Relaxed surfaces of LiCo2Si (Fm-3m)

Miller indices refer to the conventional cell with roughly a = 5.5 Å. A slab's termination, or an adsorbate's site, needn't be the most stable one. Unless it was free, the lattice is the bulk crystal's, which may come from another functional.

A (110) slab (14 Co, 7 Li and 7 Si atoms), relaxed in r2SCAN:
28
Lattice="3.8244 0 0 0 5.4085 0 0 0 25.5332" pbc="T T F"
Li 0 2.704 6.146
Si 0 0 7.072
Co 1.912 1.318 7.149
Co 1.912 4.09 7.149
Co 0 1.388 8.907
Co 0 4.02 8.907
Li 1.912 0 9.013
Si 1.912 2.704 8.976
Si 0 0 10.831
Co 1.912 1.355 10.864
Li 0 2.704 10.858
Co 1.912 4.053 10.864
Li 1.912 0 12.767
Co 0 1.347 12.767
Si 1.912 2.704 12.767
Co 0 4.061 12.767
Si 0 0 14.703
Co 1.912 1.355 14.669
Li 0 2.704 14.675
Co 1.912 4.053 14.669
Li 1.912 0 16.52
Co 0 1.388 16.626
Si 1.912 2.704 16.557
Co 0 4.02 16.626
Co 1.912 1.318 18.384
Co 1.912 4.09 18.384
Si 0 0 18.461
Li 0 2.704 19.387

A (111) slab (10 Co, 5 Li and 5 Si atoms), relaxed in r2SCAN with the first 8 atoms held:
20
Lattice="3.8244 0 0 -1.9122 3.312 0 0 0 28.8924" pbc="T T F"
Si 0 2.208 11.714
Co 1.912 1.104 12.495
Li 0 0 13.275
Co 0 2.208 14.056
Si 1.912 1.104 14.837
Co 0 0 15.617
Li 0 2.208 16.398
Co 1.912 1.104 17.178
Li 0 2.208 6.637
Co 1.912 1.104 7.981
Si 0 0 8.612
Co 0 2.208 9.3
Li 1.912 1.104 10.217
Co 0 0 10.927
Si 0 0 17.969
Co 0 2.208 18.729
Li 1.912 1.104 19.504
Co 0 0 20.35
Si 0 2.208 21.032
Co 1.912 1.104 21.762

A (331) slab (36 Co, 18 Li and 18 Si atoms), relaxed in r2SCAN:
72
Lattice="3.8244 0 0 0 16.6701 0 0 0 25.2272" pbc="T T F"
Li 0 2.797 6.714
Li 0 13.782 7.348
Co 1.912 1.185 7.489
Li 1.912 5.545 7.475
Co 0 9.598 7.465
Si 1.912 8.339 7.738
Si 0 16.619 7.711
Co 0 7.069 8.092
Co 1.912 15.35 8.078
Co 0 4.425 8.705
Co 1.912 12.714 8.679
Si 1.912 3.064 8.874
Si 0 11.395 8.918
Co 0 1.797 9.133
Co 1.912 10.139 9.162
Li 1.912 0.434 9.593
Li 0 8.799 9.583
Co 1.912 7.422 9.832
Co 0 15.737 9.813
Si 0 6.169 10.183
Si 1.912 14.47 10.17
Co 1.912 4.847 10.374
Co 0 13.177 10.389
Li 0 3.502 10.789
Li 1.912 11.845 10.789
Co 1.912 2.211 11.049
Co 0 10.544 11.076
Si 0 0.874 11.337
Si 1.912 9.215 11.347
Co 0 7.904 11.713
Co 1.912 16.227 11.701
Li 1.912 6.565 12.007
Li 0 14.9 11.989
Co 0 5.268 12.309
Co 1.912 13.602 12.307
Si 1.912 3.948 12.614
Si 0 12.283 12.614
Co 0 2.629 12.918
Co 1.912 10.965 12.92
Li 1.912 1.331 13.22
Li 0 9.666 13.238
Co 1.912 8.339 13.526
Co 0 16.663 13.514
Si 0 7.022 13.891
Si 1.912 15.352 13.881
Co 1.912 5.685 14.179
Co 0 14.022 14.151
Li 0 4.394 14.438
Li 1.912 12.721 14.438
Co 0 11.39 14.838
Co 1.912 3.049 14.853
Si 0 1.727 15.045
Si 1.912 10.096 15.057
Co 1.912 0.474 15.395
Co 0 8.829 15.414
Li 1.912 7.463 15.634
Li 0 15.768 15.644
Co 0 6.099 16.095
Co 1.912 14.427 16.065
Si 0 13.171 16.309
Si 1.912 4.832 16.353
Co 0 3.471 16.522
Co 1.912 11.853 16.549
Co 0 0.828 17.135
Co 1.912 9.217 17.149
Si 0 7.947 17.516
Si 1.912 16.227 17.489
Co 1.912 6.711 17.738
Li 1.912 2.351 17.752
Co 0 14.968 17.762
Li 0 10.785 17.879
Li 0 5.1 18.514

A (210) slab (36 Co, 18 Li and 18 Si atoms), relaxed in r2SCAN:
72
Lattice="5.4085 0 0 0 12.0938 0 0 0 24.9444" pbc="T T F"
Li 2.704 3.832 6.584
Si 0 3.365 7.239
Li 2.704 11.536 7.238
Li 0 6.078 7.657
Co 1.432 1.751 7.756
Co 3.976 1.751 7.756
Co 1.495 8.114 7.848
Co 3.914 8.114 7.848
Si 2.704 6.144 8.301
Si 0 12.084 8.251
Co 1.378 4.272 8.773
Co 4.031 4.272 8.773
Co 1.261 10.226 8.876
Co 4.147 10.226 8.876
Li 0 2.417 9.5
Si 2.704 2.462 9.493
Si 0 8.447 9.561
Li 2.704 8.49 9.658
Co 1.394 0.563 9.987
Co 4.015 0.563 9.987
Co 1.316 6.636 10.024
Co 4.092 6.636 10.024
Si 0 4.822 10.625
Si 2.704 10.861 10.639
Li 2.704 4.85 10.655
Li 0 10.903 10.701
Co 1.354 3.027 11.269
Co 4.055 3.027 11.269
Co 1.34 9.076 11.343
Co 4.069 9.076 11.343
Si 0 1.172 11.788
Li 2.704 1.19 11.816
Li 0 7.241 11.876
Si 2.704 7.231 11.861
Co 1.343 5.442 12.472
Co 4.065 5.442 12.472
Co 1.367 11.489 12.472
Co 4.041 11.489 12.472
Li 0 3.644 13.068
Si 2.704 3.653 13.083
Li 2.704 9.694 13.128
Si 0 9.713 13.157
Co 1.34 1.808 13.602
Co 4.069 1.808 13.602
Co 1.354 7.857 13.675
Co 4.055 7.857 13.675
Li 0 12.075 14.244
Si 2.704 0.023 14.305
Li 2.704 6.034 14.29
Si 0 6.063 14.32
Co 1.316 4.248 14.92
Co 4.092 4.248 14.92
Co 1.394 10.321 14.958
Co 4.015 10.321 14.958
Li 2.704 2.394 15.287
Si 0 2.438 15.383
Li 0 8.468 15.444
Si 2.704 8.422 15.452
Co 1.261 0.658 16.068
Co 4.147 0.658 16.068
Co 1.378 6.612 16.171
Co 4.031 6.612 16.171
Si 2.704 4.74 16.643
Si 0 10.895 16.693
Co 1.495 2.771 17.097
Co 3.914 2.771 17.097
Co 1.432 9.134 17.189
Co 3.976 9.134 17.189
Li 0 4.807 17.287
Si 0 7.52 17.706
Li 2.704 11.442 17.707
Li 2.704 7.053 18.36

A (100) slab (12 Co, 6 Li and 6 Si atoms), relaxed in r2SCAN with the first 8 atoms held:
24
Lattice="3.8244 0 0 0 3.8244 0 0 0 28.9334" pbc="T T F"
Co 1.912 0 12.439
Co 0 1.912 12.439
Li 0 0 13.791
Si 1.912 1.912 13.791
Co 1.912 0 15.143
Co 0 1.912 15.143
Si 0 0 16.495
Li 1.912 1.912 16.495
Co 1.912 0 7.119
Co 0 1.912 7.119
Li 0 0 8.407
Si 1.912 1.912 8.407
Co 1.912 0 9.746
Co 0 1.912 9.746
Si 0 0 11.1
Li 1.912 1.912 11.096
Co 1.912 0 17.851
Co 0 1.912 17.851
Li 0 0 19.169
Si 1.912 1.912 19.202
Co 1.912 0 20.582
Co 0 1.912 20.582
Si 0 0 21.689
Li 1.912 1.912 22.325
